Relaxed structures: CdS0.625Se0.375/Hg0.0625Cd0.9375S0.25Se0.75 on ZnTe(001)

Each layer is strained to the substrate's lattice, and an alloy is one quasirandom cell.

Bulk Hg0.0625Cd0.9375S0.25Se0.75, strained in its (001) plane (15 Cd, 1 Hg, 4 S and 12 Se atoms), relaxed in r2SCAN+rVV10:
32
Lattice="8.6083 0 0 0 8.6083 0 0 0 12.0057" pbc="T T T"
Cd 4.237 0.001 0.804
Cd 0.072 4.309 0.817
Cd 4.236 4.304 0.794
Hg 0.056 8.603 0.816
S 2.164 4.318 2.28
Se 6.449 4.32 2.263
S 2.174 8.595 2.292
Se 6.432 8.594 2.278
Cd 2.157 2.155 3.648
Cd 2.21 6.454 3.702
Cd 6.454 2.153 3.773
Cd 6.394 6.457 3.827
Se 0.039 2.137 5.234
Se 4.267 2.139 5.245
Se 0.035 6.471 5.224
S 4.266 6.47 5.234
Cd 0.008 4.308 6.733
Cd 4.294 4.366 6.677
Cd 4.241 8.548 6.731
Cd 0.065 8.603 6.788
Se 2.168 4.311 8.241
Se 6.44 4.312 8.233
S 2.168 8.599 8.229
Se 6.442 8.6 8.227
Cd 2.163 2.089 9.684
Cd 2.158 6.518 9.698
Cd 6.448 2.148 9.767
Cd 6.453 6.459 9.781
Se 4.274 2.145 11.273
Se 0.032 2.162 11.261
Se 0.032 6.446 11.263
Se 4.274 6.463 11.275

A superlattice of the two layers (46 Cd, 2 Hg, 24 S and 24 Se atoms), relaxed in r2SCAN:
96
Lattice="8.6083 0 0 0 8.6083 0 0 0 35.2768" pbc="T T T"
Cd 0.01 0.011 0.745
Cd 4.293 8.556 0.734
Cd 0.012 4.291 0.769
Cd 4.292 4.354 0.759
S 2.153 0.001 2.139
S 6.454 0.001 2.111
S 6.454 4.302 2.146
S 2.153 4.302 2.176
Cd 6.448 2.138 3.539
Cd 2.1 6.469 3.533
Cd 6.508 6.469 3.516
Cd 2.159 2.137 3.557
S 8.603 2.123 4.933
S 4.308 2.12 4.951
Se 4.309 6.485 4.992
S 8.603 6.486 4.971
Cd 8.607 4.294 6.294
Cd 8.607 0.013 6.404
Cd 4.305 4.23 6.38
Cd 4.305 0.073 6.489
S 2.127 0.025 7.849
S 6.481 0.026 7.848
Se 2.125 4.28 7.87
Se 6.483 4.28 7.87
Cd 2.148 6.523 9.296
Cd 6.459 6.523 9.291
Cd 2.087 2.086 9.368
Cd 6.521 2.086 9.364
Se 4.307 2.128 10.827
S 8.605 2.126 10.833
Se 4.307 6.48 10.836
Se 8.604 6.478 10.841
Cd 8.6 0.064 12.333
Cd 8.598 4.236 12.274
Cd 4.312 4.299 12.349
Cd 4.312 0.005 12.407
S 2.127 0.028 13.739
S 2.127 4.275 13.691
S 6.48 4.275 13.726
S 6.481 0.029 13.771
Cd 2.073 6.443 15.051
Cd 6.539 6.444 15.095
Cd 2.141 2.165 15.151
Cd 6.466 2.165 15.197
S 4.284 2.164 16.547
Se 4.287 6.447 16.506
S 0.019 2.177 16.58
S 0.021 6.432 16.555
Cd 4.238 0.045 17.966
Cd 0.059 4.314 17.998
Cd 4.247 4.263 17.998
Hg 0.058 8.598 17.984
Se 6.434 8.601 19.45
S 2.156 4.312 19.462
Se 6.455 4.314 19.469
S 2.172 8.603 19.461
Cd 2.15 2.154 20.846
Cd 2.21 6.457 20.885
Cd 6.462 2.145 20.978
Cd 6.395 6.466 21.018
Se 0.041 2.135 22.449
Se 4.266 2.138 22.445
Se 0.036 6.472 22.422
S 4.264 6.472 22.431
Cd 0.008 4.313 23.949
Cd 4.295 4.366 23.888
Cd 4.241 8.548 23.944
Cd 0.064 8.598 24.006
Se 6.442 8.6 25.45
Se 2.169 4.311 25.463
Se 6.44 4.311 25.456
S 2.169 8.599 25.452
Cd 2.162 2.088 26.92
Cd 2.156 6.518 26.932
Cd 6.451 2.148 27.004
Cd 6.455 6.46 27.015
Se 4.275 2.14 28.515
Se 0.033 2.158 28.509
Se 0.032 6.451 28.507
Se 4.275 6.467 28.512
Cd 4.232 4.306 30.042
Cd 0.076 4.312 30.074
Hg 0.057 8.602 30.091
Cd 4.241 8.606 30.067
S 2.167 4.325 31.547
Se 6.446 4.329 31.511
S 2.179 8.589 31.573
Se 6.431 8.586 31.559
Cd 2.172 2.16 32.921
Cd 6.44 2.169 33.032
Cd 2.219 6.449 33.009
Cd 6.383 6.441 33.121
Se 0.032 2.16 34.49
Se 4.274 2.161 34.539
Se 0.026 6.446 34.517
S 4.271 6.446 34.549
